Relaxed point defects in Cd2Sn2SbAs3 (C2)

Each is one defect in a periodic cell, named by the atoms that it adds and removes. Nearby atoms may have rearranged, and its site needn't be the most stable one. Unless it was free, the lattice is the bulk crystal's, which may come from another functional.

One interstitial Cl atom (As18Cd12ClSb6Sn12, atomic moments summing to 0.5 μB), loosely relaxed in r2SCAN+rVV10:
49
Lattice="4.023 -9.3036 5.574 4.023 9.3036 5.574 -5.5958 0 11.1533" pbc="T T T"
Cl -0.081 -0.259 0.746
As 1.311 -1.597 4.151
Cd -0.651 0.051 4.816
Sb 4.006 -4.715 5.579
Sb 3.981 1.573 5.573
Cd 1.87 -3.058 6.28
Cd 1.824 3.191 6.269
As -0.099 1.512 6.975
Sn 4.611 -6.38 7.714
Sn 4.682 -0.087 7.693
Sn 4.701 6.005 7.789
As 2.67 -1.589 8.316
As 2.473 -7.715 8.44
As 2.574 4.599 8.362
Sn 0.657 -0.081 8.932
Sn 0.543 6.086 9.018
Sn 0.486 -6.2 9.079
As 5.244 -4.719 9.669
As -1.309 -1.595 9.722
As 5.298 1.512 9.68
As -1.493 4.588 9.713
Cd 3.298 -3.071 10.381
Cd 3.376 3.188 10.44
Cd -3.151 0.174 10.478
Sb 1.258 1.513 11.145
Sb 1.161 -4.619 11.25
Sb 1.233 7.733 11.151
Cd -0.851 3.171 11.84
Cd -1.038 -3.085 11.958
Cd 5.468 0.264 11.959
As 3.85 -1.672 12.58
As 3.92 4.633 12.599
As -2.813 1.597 12.666
Sn 1.877 -6.344 13.316
Sn 1.856 -0.12 13.319
Sn 1.896 6.125 13.324
As -0.156 4.598 13.923
As -0.124 -7.899 13.978
As -0.216 -1.579 13.954
Sn -2.367 6.029 14.434
Sn -2.171 -6.434 14.636
Sn -2.256 -0.095 14.598
As 2.533 1.496 15.298
Cd 0.545 -3.092 15.972
Cd 0.583 3.127 16.014
Sb -0.496 6.8 16.298
Cd 3.11 0.032 17.444
As 1.1 -1.577 18.089
As 1.145 4.453 18.265

One interstitial F atom (As18Cd12FSb6Sn12, charge +1), loosely relaxed in r2SCAN+rVV10:
49
Lattice="4.023 -9.3036 5.574 4.023 9.3036 5.574 -5.5958 0 11.1533" pbc="T T T"
As 1.348 -1.586 4.076
As 1.368 4.534 4.158
Cd -0.62 -0.016 4.94
Sb 4.034 1.488 5.596
Sb 3.567 -5.07 5.741
Cd 1.771 -2.937 6.276
Cd 1.874 3.091 6.341
As -0.095 1.473 7.068
Sn 4.627 -0.228 7.703
Sn 4.738 6.037 7.722
Sn 4.702 -6.501 7.874
As 2.588 -7.932 8.419
As 2.6 -1.688 8.402
As 2.7 4.567 8.366
Sn 0.58 -6.381 9.019
Sn 0.572 -0.16 9.023
Sn 0.683 6.079 8.987
As -1.429 -1.695 9.743
As 5.246 1.334 9.704
As -1.33 4.607 9.732
Cd 3.428 -3.14 10.446
Cd -3.405 -0.078 10.438
Cd 3.368 3.075 10.417
Sb 1.274 -4.741 11.16
Sb 1.22 1.487 11.17
Sb 1.242 7.687 11.199
Cd -0.88 -3.164 11.896
Cd 5.906 -0.039 11.879
Cd -0.911 3.132 11.897
As 3.948 -1.659 12.588
As -2.865 1.451 12.553
As 3.976 4.515 12.571
Sn 1.921 -0.15 13.302
Sn 1.936 6.026 13.317
Sn 1.909 -6.305 13.369
As -0.157 -1.622 13.912
As -0.123 -7.822 14.024
As -0.108 4.533 13.965
Sn -2.347 -6.54 14.51
Sn -2.182 -0.113 14.562
Sn -2.174 5.998 14.582
As 2.574 1.428 15.312
Cd 1.026 -2.745 15.924
Cd 0.62 3.07 16.031
F -0.246 -4.634 16.068
Sb -1.558 7.66 16.729
Cd 3.141 0.049 17.519
As 1.17 -1.619 18.249
As 1.167 4.522 18.196

One interstitial F atom (As18Cd12FSb6Sn12, atomic moments summing to 0.5 μB), loosely relaxed in r2SCAN+rVV10:
49
Lattice="4.023 -9.3036 5.574 4.023 9.3036 5.574 -5.5958 0 11.1533" pbc="T T T"
As 1.322 -1.556 4.033
As 1.354 4.541 4.172
Cd -0.659 -0.046 5.003
Sb 4.031 1.451 5.591
Sb 4.014 7.666 5.578
Sb 3.392 -5.102 5.775
Cd 1.867 -2.823 6.239
Cd 1.906 3.098 6.328
As 0.027 -4.729 6.996
As -0.055 1.47 7.077
Sn 4.649 -0.21 7.74
Sn 4.736 6.023 7.707
Sn 4.674 -6.449 7.848
As 2.609 -1.665 8.434
As 2.717 4.537 8.388
As 2.631 -7.958 8.478
Sn 0.619 -6.382 8.978
Sn 0.691 6.06 8.97
Sn 0.579 -0.139 9.058
As -1.469 -1.628 9.733
As 5.34 1.394 9.674
As -1.341 4.601 9.689
Cd 3.407 -3.152 10.474
Cd -3.451 -0.01 10.477
Cd 3.445 3.075 10.463
Sb 1.244 -4.756 11.16
Sb 1.261 1.499 11.205
Sb 1.221 7.633 11.211
Cd -0.897 -3.118 11.853
Cd 5.918 0.033 11.881
Cd -0.896 3.152 11.861
As 3.972 -1.639 12.586
As -2.861 1.51 12.573
Sn 1.92 -0.176 13.33
Sn 1.912 -6.345 13.351
Sn 1.95 5.997 13.351
As -0.167 -1.652 13.929
As -0.132 -7.847 13.976
As -0.137 4.549 13.955
Sn -2.262 -6.417 14.486
Sn -2.19 -0.111 14.533
Sn -2.202 6.014 14.572
As 2.589 1.445 15.297
Cd 0.853 -2.919 15.962
Cd 0.588 3.045 15.981
F -0.178 -4.897 16.209
Cd 3.121 0.01 17.476
As 1.156 4.539 18.103
As 1.142 -1.643 18.206

One interstitial F atom (As36Cd24FSb12Sn24, charge -1), loosely relaxed in r2SCAN+rVV10:
97
Lattice="1.2251 9.3036 11.1506 -1.2251 9.3036 -11.1506 -13.6418 6.2024 0.0054" pbc="T T T"
As -2.533 10.851 -8.418
As -9.441 13.854 -8.36
Sn -4.637 12.237 -7.746
Sn -11.511 15.326 -7.719
As -6.69 10.766 -6.994
As -13.557 13.852 -6.981
Cd -1.867 9.362 -6.371
Cd -8.667 12.396 -6.301
Sb -3.99 7.715 -5.575
Sb -10.835 10.794 -5.569
Sb -4.034 13.886 -5.575
Sb -10.838 17.004 -5.586
Cd -6.179 9.288 -4.836
Cd -12.994 12.404 -4.817
Cd -6.19 15.498 -4.841
Cd -13.006 18.595 -4.794
As -1.331 4.558 -4.153
As -8.146 7.65 -4.146
As -1.333 10.746 -4.139
As -8.161 13.876 -4.143
Sn -3.358 6.065 -3.412
Sn -10.174 9.159 -3.407
Sn -3.362 12.257 -3.415
Sn -10.2 15.376 -3.418
As -5.424 10.776 -2.783
As -12.23 13.863 -2.757
As -5.431 16.973 -2.787
As -12.224 20.088 -2.767
Sn -0.687 2.927 -2.192
Sn -7.471 6.061 -2.158
Sn -0.658 9.146 -2.162
Sn -7.483 12.272 -2.172
Sn -0.663 15.356 -2.167
Sn -7.475 18.482 -2.144
As -2.711 7.673 -1.428
As -9.493 10.763 -1.448
As -2.708 13.875 -1.443
As -9.507 16.977 -1.438
Cd -4.649 3.115 -0.732
Cd -11.484 6.186 -0.722
Cd -4.685 9.309 -0.716
Cd -11.487 12.364 -0.669
Cd -4.688 15.5 -0.722
Cd -11.47 18.614 -0.718
Sb -0.073 4.596 -0.057
Sb -6.837 7.693 0.013
Sb -6.83 13.883 0.013
Sb -13.635 17.003 -0.005
Sb -0.016 16.994 -0.002
Sb -6.805 20.105 0.021
Cd -2.196 6.209 0.736
Cd -2.15 12.415 0.708
Cd -8.974 15.534 0.736
Cd -8.982 21.71 0.717
Cd -8.993 9.348 0.777
Cd -2.154 18.633 0.775
As -4.131 4.55 1.448
As -10.9 7.597 1.441
As -4.091 10.765 1.434
As -10.951 13.93 1.42
As -4.122 16.971 1.425
As -10.944 20.071 1.444
F -10.938 10.768 1.512
Sn -12.819 9.28 2.12
Sn -6.165 6.05 2.165
Sn -6.109 12.274 2.18
Sn -12.98 15.391 2.179
Sn -6.15 18.468 2.185
Sn -12.983 21.57 2.168
As -1.378 7.662 2.791
As -8.107 10.758 2.832
As -1.401 13.876 2.776
As -8.207 16.978 2.808
Sn -10.33 12.108 3.232
Sn -3.438 9.147 3.405
Sn -3.443 15.387 3.414
Sn -10.276 18.465 3.42
As -5.465 7.646 4.14
As -5.474 13.898 4.147
As -12.344 10.762 4.236
As -12.311 16.977 4.172
Cd -0.649 12.411 4.836
Cd -0.653 6.213 4.881
Cd -7.41 9.294 4.885
Cd -7.51 15.469 4.876
Sb -9.648 13.791 5.466
Sb -2.79 10.777 5.574
Cd -4.949 12.401 6.284
Cd -11.696 15.473 6.304
As -0.08 7.68 7.021
As -6.91 10.772 7.03
Sn -2.139 9.146 7.741
Sn -8.958 12.284 7.71
As -4.19 13.871 8.349
As -11.009 16.969 8.369
As -1.484 10.742 9.722
As -8.284 13.865 9.705

One interstitial C atom (As18CCd12Sb6Sn12, charge +2), loosely relaxed in r2SCAN+rVV10:
49
Lattice="4.023 -9.3036 5.574 4.023 9.3036 5.574 -5.5958 0 11.1533" pbc="T T T"
As 1.48 -1.764 4.228
As 1.413 4.924 4.535
Cd -0.533 -0.145 4.883
Cd 1.959 -3.212 6.425
Cd 1.861 3.077 6.431
As -0.126 1.434 6.98
Sn 4.677 -0.117 7.639
Sn 4.724 6.053 7.781
Sn 4.473 -5.944 8.332
As 2.657 -1.592 8.37
As 2.6 4.655 8.386
As 2.705 -7.836 8.474
Sn 0.52 -0.172 8.946
Sn 0.553 6.165 8.947
Sn 0.581 -6.395 9.04
As -1.345 -1.897 9.616
As 5.261 1.466 9.671
Cd -3.324 -0.267 9.796
Cd 3.226 3.039 10.362
Cd 3.352 -2.809 10.575
Sb 1.302 -4.646 11.094
Sb 0.944 1.573 11.117
Sb 1.25 7.682 11.161
Cd 6.046 0.16 11.825
Cd -0.9 -3.176 11.933
Cd -1.262 3.263 11.856
As -3.064 1.137 12.107
C -3.765 2.842 12.315
As 4.037 4.375 12.496
As 3.996 -1.371 12.646
Sn 1.904 -6.303 13.231
Sn 1.974 5.895 13.165
Sn 1.842 -0.007 13.26
As -0.193 -7.782 13.736
As -0.188 -1.547 13.864
As -0.192 4.56 13.899
Sn -2.274 -6.416 14.55
Sn -2.283 -0.1 14.469
Sn -2.125 6.19 14.606
As 2.533 -4.65 15.184
As 2.492 1.531 15.278
Cd 0.622 -2.93 15.914
Cd 0.547 3.16 16.011
Sb -1.624 1.546 16.643
Sb -1.042 -5.092 16.74
Sb -1.409 7.804 16.808
Cd 3.064 -0.019 17.32
As 1.127 -1.616 18.15
As 1.125 4.55 18.186

One interstitial C atom (As18CCd12Sb6Sn12, charge +4), loosely relaxed in r2SCAN+rVV10:
49
Lattice="4.023 -9.3036 5.574 4.023 9.3036 5.574 -5.5958 0 11.1533" pbc="T T T"
As 1.245 4.493 4.126
As 1.185 -1.808 4.206
Cd -0.505 0.126 4.807
Sb 3.885 1.565 5.458
Sb 3.932 7.609 5.469
Cd 1.934 -3.166 6.327
Cd 1.733 3.1 6.336
As -0.161 1.392 7.081
As 0.012 -4.757 7.182
Sn 4.658 6.034 7.649
Sn 4.588 0.061 7.716
Sn 4.545 -6.404 7.764
As 2.496 -7.918 8.35
As 2.638 -1.571 8.283
As 2.623 4.56 8.333
Sn 0.744 6.344 8.562
Sn 0.597 -0.175 9.028
Sn 0.605 -6.36 9.193
As 5.259 1.666 9.679
As -1.22 5.059 9.84
As -1.398 -1.622 9.922
Cd 3.374 -3.068 10.276
Cd -3.532 -0.14 10.295
Cd 3.331 3.307 10.547
Sb 1.19 1.6 11.104
Sb 1.404 -4.727 11.338
Sb 0.859 7.225 11.268
C -0.264 5.431 11.477
Cd 5.917 0.137 11.681
Cd -0.775 -3.173 11.968
As 3.875 -1.425 12.287
Cd -1.088 2.341 12.412
As -3.282 1.129 12.647
Sn 1.837 -0.079 13.259
As -0.302 4.748 13.256
Sn 1.96 -6.353 13.586
Sn 2.096 6.036 13.575
As -0.185 -7.783 13.993
As -0.185 -1.602 13.966
Sn -2.255 -6.27 14.542
Sn -2.444 6.064 14.457
Sn -2.372 -0.302 14.652
As 2.581 1.414 15.294
Cd 0.502 -2.886 16.127
Cd 0.668 2.886 16.211
Sb -1.492 -4.727 16.732
Cd 3.106 0.081 17.504
As 1.159 4.62 18.094
As 1.049 -1.438 18.22

One interstitial C atom (As18CCd12Sb6Sn12), loosely relaxed in r2SCAN+rVV10:
49
Lattice="4.023 -9.3036 5.574 4.023 9.3036 5.574 -5.5958 0 11.1533" pbc="T T T"
As 1.36 -1.563 4.188
Cd -0.678 0.001 4.915
Sb 3.998 -4.589 5.546
Cd 1.885 3.172 6.229
Cd 1.823 -3.041 6.302
As -0.057 1.523 6.994
As -0.048 -4.708 7.071
Sn 4.758 0.039 7.623
Sn 4.74 6.15 7.757
Sn 4.476 -5.829 7.997
As 2.74 -1.521 8.257
As 2.692 4.614 8.335
As 2.77 -7.813 8.356
Sn 0.687 -0.102 8.935
Sn 0.679 -6.368 8.954
Sn 0.65 6.023 9.166
As -1.255 -1.677 9.731
As 5.424 1.481 9.734
As -1.397 4.44 9.771
As 4.97 -4.347 10.068
Cd -3.227 -0.011 10.051
Cd 3.56 3.251 10.419
Cd 3.088 -2.621 10.637
Sb 1.147 -4.587 11.077
Sb 1.474 1.466 11.138
Cd -1.146 2.226 11.286
Sb 1.347 7.462 11.471
Cd 6.098 -0.026 11.84
Cd -0.97 -3.011 12.031
As -3.158 1 12.648
As 4.074 -1.532 12.818
Sn 1.949 -6.193 13.19
Sn 1.994 -0.069 13.434
C -3.109 2.8 13.362
As -1.522 3.742 13.641
Sn 1.813 5.683 13.731
As -0.102 -7.703 13.804
As 0.043 -1.697 14.078
Sn -2.189 -6.312 14.559
Sn -2.501 6.031 14.639
Sn -2.027 -0.243 14.674
As 2.59 1.598 15.379
Cd 0.746 3.543 15.594
Cd 0.752 -3.18 16.17
Sb -1.412 1.745 16.572
Sb -1.346 7.683 16.603
Cd 3.24 -0.056 17.419
As 1.096 4.59 18.133
As 1.173 -1.564 18.212

One interstitial C atom (As18CCd12Sb6Sn12, charge -2), loosely relaxed in r2SCAN+rVV10:
49
Lattice="4.023 -9.3036 5.574 4.023 9.3036 5.574 -5.5958 0 11.1533" pbc="T T T"
As 1.294 -1.683 4.145
Cd -0.668 0.025 4.852
Sb 3.901 1.631 5.425
Cd 2.089 -3.171 6.186
Cd 1.711 3.152 6.248
As 0.135 -4.724 7.025
As -0.262 1.553 6.993
Sn 4.685 -6.314 7.728
Sn 4.477 0.142 7.715
Sn 4.639 6.049 7.688
As 2.639 -1.62 8.247
As 2.653 -7.87 8.293
As 2.551 4.622 8.3
Sn 0.544 -0.182 8.789
Sn 0.629 -6.373 9.02
Sn 0.283 5.818 9.086
As 5.212 -4.619 9.666
As -1.464 -1.64 9.664
As 5.276 1.577 9.763
Cd -3.538 -0.029 10.146
Cd 3.384 3.331 10.42
Cd 3.239 -2.949 10.464
Sb 1.4 1.381 10.931
Sb 1.272 7.606 11.083
Sb 1.33 -4.825 11.239
As -1.515 4.925 11.186
Cd -0.824 -3.164 11.738
Cd 5.918 -0.044 11.792
Cd -0.956 2.396 11.773
As -2.863 -4.689 12.621
As -3.113 1.211 12.556
As 3.979 -1.645 12.662
C -1.211 5.203 13.013
Sn 1.952 -0.105 13.244
Sn 2.055 5.991 13.242
As 0.259 4.139 13.637
As -0.123 -7.753 13.735
Sn 2.004 -6.054 13.764
As -0.133 -1.621 13.812
Sn -2.514 6.243 14.31
Sn -2.219 -6.433 14.494
Sn -2.248 -0.237 14.561
As 2.542 1.506 15.253
Cd 0.506 -2.827 16.028
Cd 0.566 3.218 16.056
Sb -1.417 -4.795 16.597
Sb -1.577 7.609 16.572
Cd 3.164 -0.044 17.349
As 0.889 -1.253 18.118

One interstitial C atom (As18CCd12Sb6Sn12, charge -1, atomic moments summing to 0.5 μB), loosely relaxed in r2SCAN+rVV10:
49
Lattice="4.023 -9.3036 5.574 4.023 9.3036 5.574 -5.5958 0 11.1533" pbc="T T T"
As 1.309 -1.56 4.1
Cd -0.75 -0.039 4.949
Sb 3.977 -4.687 5.576
Cd 1.85 -3.026 6.225
Cd 1.884 3.168 6.19
As -0.053 1.517 7
As -0.084 -4.605 7.128
Sn 4.638 -0.021 7.708
Sn 4.68 6.076 7.742
Sn 4.601 -6.016 7.97
As 2.639 -1.61 8.307
As 2.641 4.559 8.348
As 2.742 -7.851 8.378
Sn 0.657 -6.35 8.932
Sn 0.583 -0.146 8.947
Sn 0.64 6.085 9.081
As -1.464 -1.581 9.693
As 5.43 1.555 9.689
As -1.372 4.525 9.737
As 4.967 -4.404 9.983
Cd -3.468 0.036 10.352
Cd 3.636 3.37 10.474
Cd 3.049 -2.754 10.657
Sb 1.809 1.271 11.05
Sb 1.103 -4.684 11.144
Sb 1.277 7.474 11.426
Cd -0.354 2.832 11.467
Cd 5.99 0.054 11.82
Cd -0.979 -2.956 11.892
As -2.333 1.196 12.432
As 4.017 -1.506 12.765
Sn 1.944 -6.271 13.268
C -2.967 2.758 13.328
Sn 1.92 -0.109 13.475
As -1.443 3.858 13.714
Sn 1.663 5.696 13.722
As -0.101 -7.776 13.879
As 0.001 -1.79 14.062
Sn -2.159 -6.3 14.476
Sn -2.066 -0.278 14.589
Sn -2.53 6.074 14.598
As 2.555 1.614 15.357
Cd 0.545 3.385 15.698
Cd 0.687 -3.211 16.211
Sb -1.502 1.579 16.638
Sb -1.522 7.655 16.669
Cd 3.2 -0.015 17.409
As 1.099 4.624 18.078
As 1.107 -1.514 18.207

One interstitial C atom (As18CCd12Sb6Sn12, charge +1, atomic moments summing to 0.5 μB), relaxed in r2SCAN+rVV10:
49
Lattice="4.023 -9.3036 5.574 4.023 9.3036 5.574 -5.5958 0 11.1533" pbc="T T T"
As 1.297 4.58 4.139
As 1.468 -1.687 4.151
Cd -0.354 -0.236 5.341
Sb 4.043 -4.721 5.607
Cd 1.919 -3.109 6.345
Cd 1.959 3.161 6.266
As -0.013 1.582 7.135
Sn 4.672 -0.113 7.653
Sn 4.675 6.086 7.73
Sn 4.504 -6.362 7.809
As 2.625 -9.165 8.365
C 2.624 -7.358 8.358
As 2.625 -1.575 8.366
As 2.622 4.61 8.367
Sn 0.747 -6.361 8.911
Sn 0.57 6.09 8.998
Sn 0.579 -0.107 9.074
As 5.266 1.579 9.591
As -1.478 -1.61 9.717
As -1.47 4.604 9.734
Cd 3.333 -3.125 10.373
Cd -3.432 0.047 10.414
Cd 3.294 3.157 10.462
Sb 1.202 -4.725 11.119
Sb 1.148 1.552 11.229
Sb 1.234 7.717 11.199
Cd 5.603 -0.229 11.395
Cd -0.933 -3.07 11.865
Cd -1.069 3.127 11.917
As 3.781 -1.699 12.566
As -3.043 1.488 12.613
As 3.963 4.585 12.582
Sn 1.88 -6.291 13.319
Sn 1.86 -0.108 13.341
Sn 1.897 6.039 13.337
As -0.173 -7.789 13.942
As -0.175 -1.623 13.938
As -0.171 4.566 13.945
Sn -2.206 -0.097 14.532
Sn -2.239 6.045 14.543
Sn -2.226 -6.291 14.561
As 2.7 1.484 15.257
Cd 0.584 -3.069 16.011
Cd 0.726 3.116 15.965
Sb -1.497 1.55 16.656
Sb -1.582 7.717 16.689
Cd 3.088 0.055 17.462
As 1.121 4.603 18.146
As 1.136 -1.609 18.159

One interstitial C atom (As18CCd12Sb6Sn12, charge +3, atomic moments summing to 0.6 μB), loosely relaxed in r2SCAN+rVV10:
49
Lattice="4.023 -9.3036 5.574 4.023 9.3036 5.574 -5.5958 0 11.1533" pbc="T T T"
As 1.262 4.526 4.127
As 1.189 -1.825 4.205
Cd -0.529 0.08 4.809
Sb 3.876 1.55 5.472
Sb 3.93 7.634 5.498
Cd 1.954 -3.179 6.329
Cd 1.702 3.07 6.309
As -0.2 1.373 7.072
As 0.032 -4.771 7.192
Sn 4.654 6.014 7.647
Sn 4.61 0.055 7.731
Sn 4.571 -6.403 7.788
As 2.641 -1.565 8.282
As 2.601 4.552 8.304
As 2.517 -7.922 8.355
Sn 0.749 6.353 8.573
Sn 0.599 -0.169 9.023
Sn 0.61 -6.378 9.19
As 5.249 1.692 9.682
As -1.395 -1.616 9.911
Cd 3.352 -3.082 10.273
Cd -3.532 -0.13 10.289
Cd 3.307 3.337 10.542
Sb 1.182 1.602 11.104
Sb 1.398 -4.751 11.34
Sb 0.872 7.254 11.276
C -0.253 5.444 11.469
Cd 5.901 0.15 11.683
Cd -0.778 -3.182 11.941
As 3.869 -1.43 12.282
Cd -1.089 2.372 12.417
As -3.276 1.127 12.649
Sn 1.829 -0.09 13.249
As -0.321 4.763 13.25
Sn 1.985 -6.321 13.626
Sn 2.11 6.034 13.554
As -0.167 -7.782 13.966
As -0.199 -1.612 13.953
Sn -2.236 -6.289 14.548
Sn -2.385 6.067 14.471
Sn -2.369 -0.306 14.65
As 2.574 1.411 15.281
As 2.766 -4.172 15.421
Cd 0.477 -2.878 16.133
Cd 0.66 2.874 16.214
Sb -1.482 -4.75 16.746
Cd 3.112 0.074 17.491
As 1.163 4.61 18.104
As 1.057 -1.443 18.23

One interstitial Ni atom (As18Cd12NiSb6Sn12, charge +1, atomic moments summing to 0.8 μB), loosely relaxed in r2SCAN+rVV10:
49
Lattice="4.023 -9.3036 5.574 4.023 9.3036 5.574 -5.5958 0 11.1533" pbc="T T T"
As 1.313 -1.639 4.108
As 1.365 4.486 4.186
Cd -0.623 0.009 4.848
Sb 3.956 -4.629 5.504
Cd 1.802 -3.041 6.307
Cd 1.849 3.052 6.397
As -0.114 1.418 7.036
Sn 4.553 -6.266 7.651
Sn 4.68 -0.114 7.716
Sn 4.698 6.048 7.701
As 2.63 -7.867 8.343
As 2.641 -1.619 8.36
As 2.638 4.588 8.37
Sn 0.577 -6.365 8.982
Sn 0.565 -0.164 9.03
Sn 0.586 6.079 8.992
As 5.342 1.464 9.717
As -1.454 4.582 9.681
As -1.464 -1.655 9.763
Cd 3.405 -3.065 10.412
Cd -3.404 0.046 10.386
Cd 3.403 3.137 10.427
Sb 1.277 -4.719 11.117
Sb 1.248 1.5 11.162
Sb 1.238 7.693 11.171
Cd 5.913 -0.015 11.838
Cd -0.895 3.145 11.806
Cd -0.895 -3.135 11.889
As 3.954 -1.636 12.574
As -2.864 1.477 12.629
As 3.911 4.564 12.603
Sn 1.9 -6.34 13.294
Sn 1.904 -0.152 13.309
Sn 1.871 6.054 13.338
As -0.175 -7.786 13.943
As -0.135 -1.657 13.934
Ni -2.645 3.394 13.945
As -0.215 4.525 13.959
Sn -2.266 6.102 14.535
Sn -2.262 -6.336 14.551
Sn -2.202 -0.193 14.576
As 2.586 1.43 15.303
Cd 0.609 -3.106 16.003
Cd 0.627 3.062 15.993
Sb -1.58 1.504 16.698
Sb -1.523 7.707 16.704
Cd 3.119 0.003 17.488
As 1.114 -1.614 18.131
As 1.133 4.551 18.129

One interstitial Ni atom (As36Cd24NiSb12Sn24), relaxed in r2SCAN+rVV10:
97
Lattice="1.2251 9.3036 11.1506 -1.2251 9.3036 -11.1506 -13.6418 6.2024 0.0054" pbc="T T T"
As -2.707 10.707 -8.36
As -9.453 13.851 -8.357
Sn -4.73 12.254 -7.727
Sn -11.519 15.33 -7.715
As -6.753 10.751 -6.998
As -13.559 13.845 -6.987
Cd -1.862 9.298 -6.288
Cd -8.71 12.396 -6.294
Sb -4.033 7.701 -5.569
Sb -10.87 10.793 -5.571
Sb -4.017 13.89 -5.58
Sb -10.866 17.001 -5.58
Cd -6.205 9.295 -4.84
Cd -13.028 12.398 -4.824
Cd -6.192 15.494 -4.846
Cd -13.034 18.586 -4.806
As -1.36 4.554 -4.172
As -8.171 7.65 -4.15
As -1.344 10.746 -4.121
As -8.164 13.866 -4.145
Sn -3.387 6.051 -3.418
Sn -10.197 9.16 -3.418
Sn -3.37 12.264 -3.407
Sn -10.199 15.369 -3.412
As -5.436 10.774 -2.791
As -12.255 13.867 -2.78
As -5.438 16.967 -2.792
As -12.25 20.073 -2.77
Sn -0.7 2.954 -2.201
Sn -7.498 6.066 -2.16
Sn -0.681 9.14 -2.15
Sn -7.495 12.268 -2.171
Sn -7.496 18.46 -2.158
Sn -0.654 15.378 -2.144
As -2.736 7.664 -1.442
As -9.534 10.774 -1.449
As -2.694 13.874 -1.428
As -9.524 16.961 -1.425
Cd -4.683 3.1 -0.728
Cd -11.464 6.251 -0.731
Cd -4.701 9.3 -0.733
Cd -11.501 12.397 -0.719
Cd -4.683 15.492 -0.739
Cd -11.487 18.603 -0.718
Sb -0.072 4.618 -0.065
Sb -6.868 7.703 0.012
Sb 0 10.788 -0.004
Sb -6.836 13.885 0.001
Sb -6.833 20.09 0.006
Sb -13.621 23.23 0.023
Cd -2.219 6.211 0.717
Cd -9.003 9.358 0.723
Cd -2.158 12.4 0.721
Cd -8.991 15.504 0.732
Cd -2.206 18.574 0.701
Cd -8.997 21.701 0.727
As -4.158 4.554 1.44
As -4.115 10.756 1.416
As -10.958 13.861 1.425
As -4.16 16.943 1.429
As -10.961 20.063 1.443
As -10.988 7.691 1.513
Sn -13.191 9.178 2.11
Sn -6.189 6.062 2.167
Sn -6.142 12.259 2.158
Sn -12.985 15.361 2.165
Sn -6.183 18.454 2.166
Sn -12.996 21.563 2.171
As -1.411 7.672 2.76
As -8.191 10.753 2.811
As -1.416 13.874 2.775
As -8.238 16.963 2.795
Ni -10.859 9.641 2.857
Sn -3.469 9.163 3.406
Sn -10.311 12.208 3.364
Sn -3.467 15.37 3.42
Sn -10.295 18.459 3.418
As -5.492 7.654 4.145
As -5.494 13.869 4.14
As -12.42 10.725 4.197
As -12.323 16.957 4.154
Cd -0.655 12.397 4.821
Cd -7.484 15.48 4.844
Cd -0.692 6.281 4.862
Cd -7.453 9.286 4.871
Sb -9.634 13.843 5.538
Sb -2.812 10.793 5.572
Cd -4.977 12.405 6.302
Cd -11.759 15.482 6.303
As -0.102 7.68 7.034
As -6.935 10.763 7.022
Sn -2.16 9.16 7.737
Sn -8.976 12.261 7.738
As -4.219 13.868 8.366
As -11.033 16.981 8.359
As -1.495 10.763 9.712
As -8.302 13.869 9.721
